Relaxed surfaces of ZrTeSe (P3m1)

Miller indices refer to the conventional cell with roughly a = 3.9 Å, c = 6.5 Å. A slab's termination, or an adsorbate's site, needn't be the most stable one. Unless it was free, the lattice is the bulk crystal's, which may come from another functional.

A (0001) slab (2 Se, 2 Te and 2 Zr atoms), relaxed in r2SCAN+D4 with the first 2 atoms held:
6
Lattice="3.9028 0 0 -1.9514 3.3799 0 0 0 24.8843" pbc="T T F"
Te 0 2.253 10.814
Se 1.951 1.127 14.07
Se 1.951 1.127 7.499
Zr 0 0 8.96
Zr 0 0 15.533
Te 0 2.253 17.389
